Relaxed point defects in InSnSb (P3m1)

Each is one defect in a periodic cell, named by the atoms that it adds and removes. Nearby atoms may have rearranged, and its site needn't be the most stable one. Unless it was free, the lattice is the bulk crystal's, which may come from another functional.

One interstitial Cu atom (CuIn24Sb24Sn24), relaxed in r2SCAN+rVV10 with the lattice free:
73
Lattice="0 0 11.0584 12.7521 7.3624 0 -12.7521 7.3624 0" pbc="T T T"
In -6.379 3.689 0.002
In 6.382 3.689 0.002
In -4.261 7.357 0.002
In 4.263 7.357 0.002
In -2.117 11.031 0.002
In 2.12 11.031 0.002
Sn 0.001 2.451 1.866
Sn -4.245 2.483 1.967
Sn 4.248 2.483 1.967
Sn -2.149 6.112 1.967
Sn 2.152 6.112 1.967
Sn -6.422 6.16 1.968
Sn 6.425 6.16 1.968
Sn -4.249 9.813 2.005
Sn 0.001 9.758 1.968
Sn 4.252 9.813 2.005
Sn -2.094 13.482 1.967
Sn 2.097 13.482 1.967
Sb -4.278 4.922 3.638
Sb 0.001 4.936 3.636
Sb 4.281 4.922 3.638
Sb -10.598 8.571 3.636
Sb 10.601 8.571 3.636
Sb 0.001 12.234 3.638
Sb -8.517 4.92 3.662
Sb 8.52 4.92 3.662
Sb -6.396 8.594 3.662
Sb -2.12 8.564 3.662
Sb 2.123 8.564 3.662
Sb 6.399 8.594 3.662
Cu 0.001 2.451 4.734
In 0.001 7.338 5.541
In -8.518 7.37 5.541
In -4.273 7.381 5.519
In 4.276 7.381 5.519
In 8.521 7.37 5.541
In -2.131 11.009 5.519
In 2.134 11.009 5.519
In -6.344 11.05 5.519
In 6.347 11.05 5.519
In -2.285 3.771 5.581
In 2.288 3.771 5.581
In 0.001 14.536 5.581
Sn 0.001 2.451 7.486
Sn -6.384 6.138 7.524
Sn 6.387 6.138 7.524
Sn -2.136 6.158 7.518
Sn 2.139 6.158 7.518
Sn -8.472 9.811 7.518
Sn -4.249 9.813 7.548
Sn 0.001 9.802 7.524
Sn 4.252 9.813 7.548
Sn 8.475 9.811 7.518
Sn -2.14 13.471 7.518
Sn 2.143 13.471 7.518
Sb -8.487 4.901 9.217
Sb -4.255 4.908 9.183
Sb 0.001 4.915 9.154
Sb 4.258 4.908 9.183
Sb 8.49 4.901 9.217
Sb -10.617 8.581 9.154
Sb -6.365 8.577 9.217
Sb -2.121 8.599 9.217
Sb 2.124 8.599 9.217
Sb 6.368 8.577 9.217
Sb 10.62 8.581 9.154
Sb 0.001 12.261 9.183
In -2.139 3.687 11.014
In 2.142 3.687 11.014
In 0.001 14.704 11.014
In 0.001 7.322 11.057
In -8.532 7.378 11.057
In 8.535 7.378 11.057
